Relaxed structures: TiAl(101) on CaF2(111) (fluorite structure)

The metal film is strained to fit the substrate, and the learned potential PET-MAD placed it. DFT then relaxed the substrate's upper half and the film's two nearest planes, with the rest of the film rigid.

The substrate's slab alone (24 Ca and 48 F atoms), relaxed in r2SCAN+rVV10:
72
Lattice="7.6596 0 0 0 13.2668 0 0 0 28.4165" pbc="T T F"
F 0.004 2.212 5.5
F 3.834 2.212 5.5
F 1.919 5.528 5.5
F 5.749 5.528 5.5
F 0.004 8.845 5.5
F 3.834 8.845 5.5
F 1.919 12.162 5.5
F 5.749 12.162 5.5
Ca 1.916 1.104 6.313
Ca 5.746 1.104 6.313
Ca 0.001 4.42 6.313
Ca 3.831 4.42 6.313
Ca 1.916 7.737 6.313
Ca 5.746 7.737 6.313
Ca 0.001 11.054 6.313
Ca 3.831 11.054 6.313
F 0.002 0 7.116
F 3.832 0 7.116
F 1.917 3.316 7.116
F 5.747 3.316 7.116
F 0.002 6.633 7.116
F 3.832 6.633 7.116
F 1.917 9.95 7.116
F 5.747 9.95 7.116
F 1.916 1.105 8.659
F 5.745 1.105 8.659
F 0.001 4.422 8.659
F 3.83 4.422 8.659
F 1.916 7.739 8.659
F 5.745 7.739 8.659
F 0.001 11.056 8.659
F 3.83 11.056 8.659
Ca 0 0 9.454
Ca 3.83 0 9.454
Ca 1.915 3.317 9.454
Ca 5.745 3.317 9.454
Ca 0 6.633 9.454
Ca 3.83 6.633 9.454
Ca 1.915 9.95 9.454
Ca 5.745 9.95 9.454
F 0 2.211 10.252
F 3.83 2.211 10.252
F 1.915 5.528 10.252
F 5.745 5.528 10.252
F 0 8.845 10.252
F 3.83 8.845 10.252
F 1.915 12.161 10.252
F 5.745 12.161 10.252
F 1.913 3.314 11.797
F 5.743 3.314 11.797
F 3.828 6.631 11.797
F 7.658 6.631 11.797
F 1.913 9.947 11.797
F 5.743 9.947 11.797
F 3.828 13.264 11.797
F 7.658 13.264 11.797
Ca 3.825 2.21 12.597
Ca 7.655 2.21 12.597
Ca 1.91 5.526 12.597
Ca 5.74 5.526 12.597
Ca 3.825 8.843 12.597
Ca 7.655 8.843 12.597
Ca 1.91 12.16 12.597
Ca 5.74 12.16 12.597
F 1.911 1.103 13.413
F 5.741 1.103 13.413
F 3.826 4.42 13.413
F 7.656 4.42 13.413
F 1.911 7.736 13.413
F 5.741 7.736 13.413
F 3.826 11.053 13.413
F 7.656 11.053 13.413

The strained film alone (28 Al and 28 Ti atoms), relaxed in r2SCAN+rVV10:
56
Lattice="7.6596 0 0 0 13.2668 0 0 0 28.4165" pbc="T T F"
Al 3.629 0.813 15.702
Al 5.817 2.708 15.702
Al 0.346 4.604 15.702
Al 2.534 6.499 15.702
Al 4.723 8.394 15.702
Al 6.911 10.29 15.702
Al 1.44 12.185 15.702
Ti 0.88 1.776 15.813
Ti 3.069 3.671 15.813
Ti 5.257 5.566 15.813
Ti 7.446 7.461 15.813
Ti 1.974 9.357 15.813
Ti 4.163 11.252 15.813
Ti 6.351 13.147 15.813
Ti 1.909 0.588 18.027
Al 6.833 1.536 18.013
Ti 4.098 2.483 18.027
Al 1.362 3.431 18.013
Ti 6.286 4.378 18.027
Al 3.551 5.326 18.013
Ti 0.815 6.273 18.027
Al 5.739 7.221 18.013
Ti 3.003 8.169 18.027
Al 0.268 9.117 18.013
Ti 5.192 10.064 18.027
Al 2.456 11.012 18.013
Ti 7.38 11.959 18.027
Al 4.645 12.907 18.013
Al 0.218 0.33 20.296
Ti 5.142 1.277 20.296
Al 2.407 2.225 20.296
Ti 7.331 3.173 20.296
Al 4.595 4.12 20.296
Ti 1.86 5.068 20.296
Al 6.784 6.016 20.296
Ti 4.048 6.963 20.296
Al 1.312 7.911 20.296
Ti 6.237 8.858 20.296
Al 3.501 9.806 20.296
Ti 0.765 10.754 20.296
Al 5.689 11.701 20.296
Ti 2.954 12.649 20.296
Ti 6.205 0.051 22.604
Al 3.469 0.998 22.604
Ti 0.733 1.946 22.604
Al 5.657 2.894 22.604
Ti 2.922 3.841 22.604
Al 0.186 4.789 22.604
Ti 5.11 5.737 22.604
Al 2.375 6.684 22.604
Ti 7.299 7.632 22.604
Al 4.563 8.579 22.604
Ti 1.828 9.527 22.604
Al 6.752 10.475 22.604
Ti 4.016 11.422 22.604
Al 1.28 12.37 22.604
